Tetragonal Sc4IrBi2 from first principles

The starting structure is a guess, made by putting other elements into another crystal's structure, and relaxing or resizing it with learned potentials.

The geometry is from r2SCAN (our DFT code, 500 eV cutoff) under symmetry constraints. Single-point runs followed with the hybrid HSE06 (our DFT code). Values from PBEsol (our DFT code) and the machine-learned potential MACE-MPA-0 follow a separate relaxation.

Computing times, on virtual CPUs of a shared AMD EPYC server
Method | k-points | One run
r2SCAN (our DFT code) | 6×6×6 | 82 s on 2 CPUs
r2SCAN (VASP) | 6×6×6 | not given
PBEsol (our DFT code) | 6×6×6 | 65 s on 1 CPU
r2SCAN+rVV10+SOC (our DFT code) | 6×6×6 | 80 s on 6 CPUs
HSE06 (our DFT code) | 6×6×6 | 67 s on 16 CPUs
HSE12 (our DFT code) | 6×6×6 | 66 s on 16 CPUs
MACE-MPA-0 | n/a | under 1 s on 1 CPU
One run is the wall time to compute the 14-atom cell from scratch, at fixed geometry with those k-points, plus any analysis of its bands, orbitals and charges, which differs between methods.

HSE06 tends to make a metal's bands too wide and its moments too large, so a GGA is often nearer to measurement. The density of states is a broadened average over interpolated bands, and can be 20% or more from the value at the Fermi level itself.

Property | r2SCAN | HSE06 | PBEsol | MACE-MPA-0
Formation energy (eV/atom) | −0.875 | n/a | −0.783 | −0.748
Volume per atom (Å³) | 24.49 | n/a | 23.63 | 24.68
Bulk modulus (GPa) | n/a | n/a | 63 | 46
Density of states within 0.4 eV of E_F (states/eV per atom) | 0.65 | 0.53 | 0.70 | n/a
Shear modulus (GPa) | n/a | n/a | 30 | 23
Debye temperature from elasticity (K) | n/a | n/a | 226 | 200
Highest phonon at Γ (cm⁻¹) | n/a | n/a | 271 | 237

It has no band gap in r2SCAN, and the states at the Fermi level are mainly Sc d. It has none in HSE06 or HSE12 either.

At 0 K, PBEsol finds no imaginary vibration at the zone centre.

{"space_group": "I4/mcm (No. 140)", "abc_angstrom": [11.089, 11.089, 5.577], "angles": [90, 90, 90], "sites": [["Sc", "16k", 0.0799, 0.1972, 0], ["Ir", "4a", 0, 0, 0.25], ["Bi", "8h", 0.3561, 0.1439, 0]]}